Relaxed point defects in YSi (Cmcm)

Each is one defect in a periodic cell, named by the atoms that it adds and removes. Nearby atoms may have rearranged, and its site needn't be the most stable one. Unless it was free, the lattice is the bulk crystal's, which may come from another functional.

One interstitial Ne atom (NeSi32Y32), relaxed in r2SCAN with the lattice free:
65
Lattice="8.5826 0 7.6949 0 -10.61 -7.6949 17.1653 -21.2199 -15.3898" pbc="T T T"
Y 15.031 -28.039 -20.208
Si 17.152 -27.33 -18.254
Si 23.583 -31.057 -16.369
Y 17.149 -22.75 -16.354
Y 12.87 -22.729 -16.356
Y 19.311 -28.031 -16.34
Si 17.156 -25.742 -16.344
Y 25.63 -30.419 -14.433
Si 21.464 -27.351 -14.433
Y 19.311 -25.054 -14.433
Si 14.997 -22.058 -14.433
Si 21.466 -25.742 -12.523
Y 17.149 -22.75 -12.512
Y 21.473 -22.75 -12.512
Si 10.728 -20.432 -12.504
Si 15 -20.447 -12.497
Y 6.425 -17.429 -12.513
Y 10.728 -17.421 -12.526
Si 19.311 -20.546 -12.439
Y 23.602 -25.049 -10.586
Si 19.311 -22.068 -10.572
Y 12.87 -19.748 -10.571
Y 17.169 -19.748 -10.6
Si 8.57 -16.72 -10.612
Si 12.887 -16.72 -10.612
Y 10.728 -17.338 -8.807
Si 15.039 -20.447 -8.674
Si 19.311 -20.432 -8.667
Y 15.008 -17.429 -8.659
Si 8.58 -15.116 -8.676
Si 12.876 -15.116 -8.676
Y 4.307 -12.14 -8.66
Y 8.586 -12.119 -8.661
Y 17.165 -19.753 -6.738
Y 21.456 -19.753 -6.738
Si 12.893 -16.693 -6.738
Si 17.157 -16.741 -6.738
Y 10.728 -14.45 -6.738
Y 15.004 -14.447 -6.738
Si 6.459 -11.449 -6.738
Si 10.728 -11.437 -6.738
Si 12.876 -15.116 -4.8
Si 17.156 -15.133 -4.828
Y 8.586 -12.119 -4.816
Y 12.87 -12.119 -4.816
Si 6.456 -9.837 -4.802
Y 2.145 -6.728 -4.669
Y 15.019 -14.439 -2.891
Y 19.311 -14.432 -2.922
Si 10.728 -11.458 -2.905
Si 15.019 -11.436 -2.891
Y 4.287 -9.138 -2.905
Y 8.586 -9.138 -2.876
Si 4.304 -6.11 -2.864
Si 10.728 -9.936 -1.038
Y 6.448 -6.819 -0.964
Si 4.301 -4.523 -0.954
Y 12.991 -9.199 0.957
Ne 10.728 -8.066 0.957
Si 8.563 -6.083 0.957
Y 6.452 -3.837 0.957
Si 2.145 -0.815 0.957
Si 8.58 -4.506 2.895
Y 10.728 -3.822 4.835
Si 6.437 -0.826 4.804
